Relaxed surfaces of CaAl2O4 (P21)

Miller indices refer to the conventional cell with roughly a = 8.2 Å, b = 8.7 Å, c = 5.1 Å, beta = 94.5°. A slab's termination, or an adsorbate's site, needn't be the most stable one. Unless it was free, the lattice is the bulk crystal's, which may come from another functional.

A (121) slab (32 Al, 16 Ca and 64 O atoms), relaxed in r2SCAN with the first 40 atoms held:
112
Lattice="9.9939 0 0 -4.1365 11.9616 0 0 0 27.0275" pbc="T T F"
O 0.724 3.118 11.368
O 8.085 3.868 11.604
O 8.645 0.995 11.653
Al 2.647 7.082 11.652
O 5.74 2.438 11.897
Al -0.784 2.606 12.077
O 3.567 0.431 12.268
O 4.305 10.12 12.447
O 1.325 7.823 12.518
Ca 2.547 4.103 12.552
Ca 0.378 9.945 12.619
Al -2.145 8.01 12.679
Al 5.383 5.903 12.832
O -2.072 9.771 12.758
O 3.726 6.495 12.908
Al 4.611 11.767 12.954
O 6.341 7.322 13.219
O 0.569 5.244 13.486
O -3.726 11.867 13.542
O -0.857 2.757 13.834
Al 0.612 6.969 13.886
Al 3.524 0.902 13.975
Ca 6.688 2.626 14.014
O -1.02 7.588 13.959
O 5.485 4.652 14.074
O 2.76 2.462 14.195
Ca 4.518 8.546 14.155
Al -2.647 10.636 14.18
O 7.789 0.251 14.356
O 5.156 1 14.592
Al -0.281 4.214 14.64
O 1.58 10.089 14.641
O -1.325 11.532 14.885
Al 2.145 11.7 15.065
O 6.496 9.526 15.256
O 1.377 7.253 15.435
Ca -0.382 1.235 15.54
O -1.604 4.955 15.506
Ca 7.443 7.078 15.607
Al 4.921 5.142 15.666
O 6.083 11.269 7.559
Ca 2.606 8.492 7.895
O 4.767 8.505 7.916
O 1.391 6.452 8.038
Al -0.292 6.394 8.213
O -1.187 7.789 8.306
O 1.71 10.358 8.28
Al 5.625 9.873 8.467
Ca 4.308 3.209 8.596
O 4.051 5.383 8.642
O 8.79 1.856 8.712
O 1.935 3.629 8.665
Al -0.148 0.447 8.761
O -0.938 4.95 8.882
Al 8.282 3.444 9.032
Al 2.363 5.307 8.995
O 6.581 3.343 9.339
Ca 5.325 7.012 9.479
Al 0.819 10.885 9.616
O 4.822 0.748 9.684
O 1.241 0.936 9.688
O 6.77 9.274 9.7
O 4.615 10.966 9.671
Al -1.589 8.659 9.755
Ca 7.107 0.737 9.949
Al 1.696 2.571 10.023
O -0.604 10.055 10.235
O 3.441 8.198 10.504
O 3.32 2.811 10.724
O 1.976 5.719 10.719
Al 3.603 9.937 10.855
O 2.029 10.761 10.989
Al 6.41 3.818 11.056
O -1.549 7.479 11.101
Ca -2.499 11.229 11.125
Al 4.387 1.518 11.207
O 5.682 5.355 11.213
Ca -0.304 5.564 11.304
O 5.129 6.885 15.738
Al 2.41 3.038 15.794
O 0.75 3.605 15.902
Al 1.634 8.905 15.972
O 3.399 4.431 16.1
O 3.353 8.879 16.357
O 6.075 4.449 16.828
O 2.18 11.874 16.796
O 2.259 1.737 16.986
Al 7.792 4.164 17.045
Al 6.451 10.113 17.064
Ca -0.35 11.953 17.062
O 8.021 2.291 17.218
O -1.227 7.464 17.211
Al 4.454 7.701 17.169
Ca 1.842 5.736 17.268
O 5.465 11.662 17.265
O 0.809 9.473 17.44
O -1.886 10.257 17.683
Al 6.514 1.299 17.893
O 5.469 8.932 17.896
O 3.745 6.453 18.096
Al -0.753 8.954 18.079
Ca 3.381 10.344 18.103
O 4.968 1.924 18.213
Al 9.056 0.993 18.411
Al 1.604 2.517 18.41
Ca 4.427 4.16 18.464
O -1.64 4.979 18.493
O 2.226 4.033 18.711
Al -1.334 6.622 18.722
O 7.559 0.459 19.067
O 0.336 1.757 19.19
O -0.809 7.985 19.599

A (110) slab (16 Al, 8 Ca and 32 O atoms), relaxed in r2SCAN with the first 25 atoms held:
56
Lattice="5.0722 0 0 -0.6982 11.8768 0 0 0 26.1498" pbc="T T F"
Al -0.128 11.652 10.769
O 1.223 3.171 10.937
O 1.625 11.829 10.874
O 1.353 6.039 11.031
Ca 3.367 2.363 11.207
Al 3.105 6.134 11.213
Ca 0.306 8.262 11.243
O 3.961 4.612 11.255
Al 0.588 4.598 11.721
O 2.079 9.336 12.312
Al 2.389 11.059 12.274
O 4.089 11.525 12.286
O 3.555 6.936 12.711
O 0.899 4.464 13.439
O 3.782 2.484 13.523
Al 2.887 8.354 13.513
O 1.754 11.762 13.742
O 4.268 9.141 14.283
Al 0.09 3.21 14.353
Al 2.795 1.421 14.519
Ca -0.389 11.447 14.534
Ca 2.672 5.47 14.571
O 1.76 7.673 14.674
O 1.217 2.012 14.967
Al 0.182 8.088 15.289
O 4.229 8.295 7.624
O 1.063 10.783 7.656
O 2.716 5.719 8.089
Al 3.248 4.093 8.346
Al 0.291 9.448 8.355
O -0.132 3.869 8.464
O 2.408 2.632 8.599
Ca 0.446 6.154 8.649
Al 3.011 7.548 8.554
Ca 2.711 11.576 8.655
O 1.46 8.192 8.979
Al 0.806 2.615 9.326
O 4.99 1.143 9.746
O -0.513 10.145 9.858
O 3.891 7.095 10
O 4.323 6.661 15.667
O 3.82 0.806 15.842
O 4.276 3.968 15.786
O 3.193 9.838 16.552
Al -0.071 5.362 16.657
O 1.675 5.357 16.652
O 0.794 11.418 16.768
Ca 2.647 7.713 17.033
O 0.448 8.667 17.021
Al 2.526 11.431 16.962
Ca 0.417 1.6 17.383
Al -0.359 10.238 17.4
Al 2.803 4.199 17.462
O 2.223 2.705 17.904
O 3.999 5.309 18.063
O 3.746 11.502 18.279

A (011) slab (24 Al, 12 Ca and 48 O atoms), relaxed in r2SCAN with the first 28 atoms held:
84
Lattice="8.1895 0 0 0.4324 10.001 0 0 0 27.0891" pbc="T T F"
O 7.379 2.569 11.871
Al 0.775 1.824 11.991
O 0.697 0.07 12.104
Al 5.781 1.887 12.051
O 5.593 8.311 12.075
O 4.655 3.195 12.345
O 1.532 5.006 12.252
Al 6.118 6.642 12.302
Al 1.111 6.725 12.328
O 7.703 6.902 13.011
O 3.285 0.047 13.176
O 2.237 7.622 13.325
O 5.964 0.731 13.37
Al 2.109 9.365 13.393
O 5.255 5.774 13.544
Al 5.312 9.366 13.457
O 1.3 2.442 13.558
Al 4.783 4.107 13.832
Al 1.58 4.164 13.801
O 3.175 4.252 14.534
Ca 7.488 1.746 14.806
O 0.496 4.756 15.035
Ca 3.595 6.704 14.984
O 5.36 8.426 14.95
O 1.638 9.929 14.987
Ca 2.865 1.639 15.094
O 5.763 3.328 15.079
Ca 7.162 6.505 15.218
O 7.804 4.623 6.664
O 1.46 2.484 7.641
Al 0.927 4.067 7.576
Al 6.411 4.551 7.617
O 5.339 0.946 7.715
O 5.344 5.8 7.885
O 1.943 7.727 7.969
Al 6.415 9.539 8.325
Al 1.524 9.287 8.394
O 8.073 9.564 8.738
O 6.563 3.356 8.864
Al 5.351 2.069 9.042
O 1.352 5.028 8.965
O 2.278 0.252 9.14
Al 2.28 2.013 9.081
O 3.815 2.832 9.213
O 5.619 8.326 9.218
Al 1.946 6.66 9.317
Al 5.188 6.61 9.389
O 3.554 6.543 10.052
O 5.494 0.986 10.52
O 1.572 2.553 10.622
Ca 7.909 4.311 10.569
O 6.187 5.915 10.707
O 0.973 7.313 10.665
Ca 4.037 9.266 10.681
Ca 3.291 4.266 10.832
Ca 7.599 9.027 11.017
O 6.922 0.018 16.244
Al 5.749 9.333 16.422
Al 0.776 9.356 16.371
O 5.25 5.763 16.488
O 0.495 7.632 16.54
O 4.27 0.697 16.657
O 1.449 2.498 16.661
Al 0.722 4.114 16.694
Al 5.652 4.055 16.685
O 3.185 7.514 17.21
O 7.28 3.989 17.303
O 1.678 5.204 17.638
Al 4.716 6.779 17.847
Al 1.572 6.923 17.762
O 5.727 8.256 17.849
O 0.894 0.068 17.908
O 4.725 3.252 17.949
Al 4.593 1.497 18.21
Al 1.516 1.688 18.267
Ca 7.596 9.103 18.925
O 3.065 1.247 19.026
Ca 3.069 8.955 19.048
O 6.017 1.06 19.127
Ca 2.976 4.265 19.179
Ca 6.957 3.084 19.318
O 4.319 6.017 19.321
O 1.222 7.705 19.276
O 0.894 2.849 19.384

A (010) slab (16 Al, 8 Ca and 32 O atoms), relaxed in r2SCAN with the first 28 atoms held:
56
Lattice="5.0722 0 0 -0.6982 8.1597 0 0 0 30.8303" pbc="T T F"
O 2.051 2.148 11.845
O -0.106 6.643 11.825
Al 3.804 2.345 11.901
Al 3.585 5.542 11.868
O 4.253 3.985 12.347
O 4.659 1.33 13.035
O 2.458 5.918 13.16
Al 0.88 6.649 13.281
Al 1.287 1.66 13.366
O 1.921 0.11 13.864
O 1.597 2.816 14.644
O -0.111 6.037 14.607
Ca 3.367 7.91 14.637
Ca 3.37 4.33 14.69
O 4.48 1.517 16.14
Al 0.789 2.618 16.183
Al 0.57 5.814 16.216
O 2.323 6.012 16.16
O 0.121 4.175 16.662
O -0.285 6.829 17.35
O 1.916 2.242 17.475
Al 3.494 1.51 17.596
Al 3.087 6.5 17.681
O 2.453 8.05 18.179
O 4.485 2.122 18.922
Ca 1.007 0.25 18.952
Ca 1.004 3.83 19.005
O 2.777 5.344 18.959
O 4.188 1.583 7.584
O 2.201 6.216 7.597
Al 0.604 5.88 7.939
Al 0.278 2.606 8.22
O 0.182 4.293 8.315
O -0.374 6.977 8.774
Al 3.258 1.404 9.016
O 1.705 2.13 9.012
Al 3.018 6.587 9.072
O 2.382 8.039 9.829
O 4.399 2.222 10.201
O 2.786 5.355 10.328
Ca 0.888 0.281 10.459
Ca 1.057 3.93 10.647
O 2.07 2.096 20.438
Al 3.8 2.431 20.527
Al 3.51 5.627 20.525
O -0.32 6.889 20.548
O 4.32 4.094 20.809
O 2.29 6.041 21.67
O 4.669 1.69 21.882
Al 0.723 6.666 22.009
Al 1.4 1.816 22.114
O 1.808 0.154 22.559
Ca 3.352 7.815 22.803
O 1.97 3.041 23.159
Ca 4.047 3.919 23.164
O -0.38 6.027 23.177

A (201) slab (32 Al, 16 Ca and 64 O atoms), relaxed in r2SCAN with the first 44 atoms held:
112
Lattice="8.6301 0 0 0 13.57 0 0 0 26.855" pbc="T T F"
Ca 4.227 11.504 11.098
Ca 4.28 4.142 11.289
Al 5.773 7.162 11.419
O 1.938 5.055 11.544
Al 2.872 0.758 11.645
O 8.549 3.058 11.742
O 7.065 8.288 11.796
O 1.435 8.453 11.802
O 5.75 2.294 12.003
O 2.75 2.459 12.01
O 4.234 7.689 12.063
Al 7.187 9.989 12.16
O 6.253 5.692 12.261
Al 1.458 3.585 12.386
Ca 8.595 6.605 12.516
O 2.626 11.028 12.717
Ca 8.542 12.813 12.708
O 5.73 10.773 12.759
Al 7.272 2.611 12.853
Al 1.491 9.734 13.014
O 3.454 0.058 13.146
O 8.512 10.413 13.245
O 4.197 4.387 13.61
O 7.769 1.172 13.709
Al 5.806 5.065 13.841
Al 2.957 12.189 14.002
Ca 4.227 1.987 14.147
O 6.941 3.772 14.138
O 1.415 4.026 14.096
Ca 4.28 8.195 14.339
Al 5.773 11.214 14.469
O 1.938 9.108 14.594
Al 2.872 4.811 14.695
O 8.549 7.111 14.792
O 7.065 12.341 14.845
O 1.435 12.506 14.852
O 5.75 6.347 15.053
O 2.75 6.511 15.06
O 4.234 11.741 15.113
Al 7.187 0.472 15.21
O 6.253 9.745 15.311
Al 1.458 7.638 15.436
Ca 8.595 10.658 15.566
Ca 8.542 3.296 15.758
O 3.814 10.7 7.449
O 6.129 4.863 7.771
Ca 4.645 6.901 8.076
O 6.016 8.708 8.184
Ca 4.18 13.071 8.229
O 1.121 9.397 8.356
Al 5.051 10.058 8.493
O 2.103 1.12 8.552
Al 5.707 3.341 8.632
Al 2.478 10.335 8.568
Al 2.497 2.754 8.818
O 8.38 13.05 8.839
O 5.974 1.586 8.939
O 4.003 3.474 9.017
O 1.268 3.895 9.054
O 5.666 11.614 9.156
Al 7.011 5.407 9.295
O 2.494 11.961 9.297
Ca 8.065 8.674 9.37
Al 1.352 13.247 9.396
O 2.75 6.745 9.615
O 8.508 6.223 9.743
Ca 8.275 2.098 9.757
O 5.762 6.515 9.835
O 3.679 9.495 9.812
Al 7.232 12.18 9.813
O 6.763 3.815 9.948
Al 1.488 5.507 9.88
O 4.117 0.304 10.5
Al 5.677 1.074 10.686
O 7.737 10.747 10.669
Al 2.945 8.077 10.829
O 6.873 13.428 11.042
O 1.302 0.219 11.082
O 5.617 1.011 15.773
O 2.558 1.372 15.813
Al 7.26 6.723 16.026
Al 1.362 0.156 16.169
O 3.422 4.053 16.186
O 8.432 0.926 16.355
O 2.448 10.984 16.907
Al 2.917 2.619 17.042
O 7.994 5.305 17.043
O 1.447 8.285 17.02
Al 5.803 9.293 16.975
O 4.193 8.577 17.112
Ca 3.96 12.702 17.098
O 7.065 8.054 17.24
Al 5.667 1.553 17.459
Ca 3.75 6.126 17.485
O 6.809 2.838 17.558
Al 2.696 9.393 17.56
O 1.351 3.186 17.699
O 5.583 10.905 17.801
O 8.318 11.325 17.839
O 1.659 13.213 17.916
O 4.065 1.75 18.016
Al 6.812 12.046 18.037
Al 1.391 11.459 18.223
O 6.418 0.11 18.303
Al 6.793 4.465 18.287
Al 0.736 4.742 18.362
O 5.436 5.403 18.5
Ca 8.495 1.728 18.626
O 1.701 6.091 18.671
Ca 0.33 7.899 18.779
O 1.814 9.937 19.084
O 8.129 4.1 19.406

A (12-1) slab (32 Al, 16 Ca and 64 O atoms), relaxed in r2SCAN with the first 42 atoms held:
112
Lattice="9.2581 0 0 4.4653 12.4265 0 0 0 28.3626" pbc="T T F"
O 6.022 5.993 12.024
O 10.098 12.095 12.132
O 6.133 2.468 12.235
O 3.454 1.654 12.295
O 8.793 1.347 12.618
Ca 9.954 5.379 12.607
Al 6.276 9.69 12.56
Al 2.982 3.289 12.741
O 7.866 10.428 12.657
Al 5.076 1.183 12.809
Ca 12.27 11.518 12.753
O 5.269 11.031 13.107
O 10.235 8.531 13.336
O 1.392 3.36 13.481
Al 6.578 6.616 13.561
O 2.862 6.42 13.719
O 6.377 8.356 13.678
Al 9.584 2.085 14.021
O 8.201 6.086 14.015
O 3.989 3.789 14.1
Al 11.329 7.795 14.507
O 5.277 1.237 14.552
Ca 6.246 3.418 14.574
Ca 8.562 9.483 14.643
O 1.419 0.889 14.715
Al 3.864 5.414 14.768
O 5.521 5.997 14.826
Al 5.394 11.641 14.755
O 8.418 2.776 15.129
O 3.236 8.878 15.236
O 12.995 11.678 15.339
O 10.315 10.864 15.399
Ca 3.092 2.162 15.712
Al 8.673 6.473 15.664
O 6.396 10.557 15.723
Al 5.378 0.073 15.845
O 10.263 7.211 15.762
Ca 5.409 8.301 15.858
Al 11.938 10.393 15.914
O 7.665 7.815 16.212
O 3.374 5.315 16.441
O 3.788 0.144 16.586
O 4.606 6.731 7.35
O 3.209 0.589 7.656
O 8.523 10.099 8.024
Al 3.236 7.376 8.316
O 10.739 7.483 8.3
Al 5.075 5.589 8.515
Ca 10.682 9.923 8.484
Al 8.547 11.762 8.489
Al 2.414 1.641 8.67
O 10.241 12.214 8.744
O 3.651 8.978 8.907
O 3.347 3.01 9.125
O 10.305 4.794 9.256
O 6.175 4.662 9.39
O 3.628 5.93 9.467
Al 9.88 6.45 9.491
Ca 7.585 8.846 9.49
O 1.048 1.163 9.564
Ca 5.481 1.864 9.598
Al 8.715 0.587 9.762
Al 2.606 4.45 9.82
O 8.138 6.654 9.907
O 7.632 1.827 10.056
O 7.898 11.83 10.216
Al 4.165 9.71 10.395
O 13.168 11.463 10.436
O 9.671 9.589 10.642
Al 7.149 5.375 10.728
O 5.805 9.312 10.897
O 10.682 6.941 11.039
Al 8.949 11.017 11.39
O 2.872 4.49 11.526
O 8.206 4.229 11.564
Ca 1.836 0.203 11.69
Al 7.782 2.544 11.668
Ca 3.829 6.635 11.698
Al 10.678 8.571 11.664
O 12.362 9.132 11.674
Al 8.945 3.397 16.681
O 8.677 5.106 16.706
O 5.289 3.208 16.855
O 6.46 0.549 17.129
O 1.26 2.721 17.092
Al 7.199 11.263 17.141
Ca 8.705 0.373 17.404
O 12.351 10.405 17.6
Al 4.341 4.461 17.675
Al 6.257 2.126 17.916
O 7.901 2.738 17.929
Al 7.765 8.401 17.917
O 8.233 10.1 17.913
Ca 10.674 6.399 17.988
O 5.968 8.357 18.197
O 5.924 11.938 18.189
O 5.339 5.594 18.641
O 8.695 7.23 18.746
Al 1.608 3.252 18.781
O 3.332 3.635 18.829
Al 4.858 7.221 18.753
Ca 7.883 5.164 18.891
O 3.26 7.813 18.947
Al 12.039 9.506 19.019
O 9.976 4.653 19.165
Ca 9.771 11.736 19.23
O 5.698 1.706 19.48
Al 2.046 0.3 19.582
O 1.534 1.885 19.886
O 11.183 10.346 20.152
O 3.497 0.016 20.355
Ca 3.96 2.234 20.506
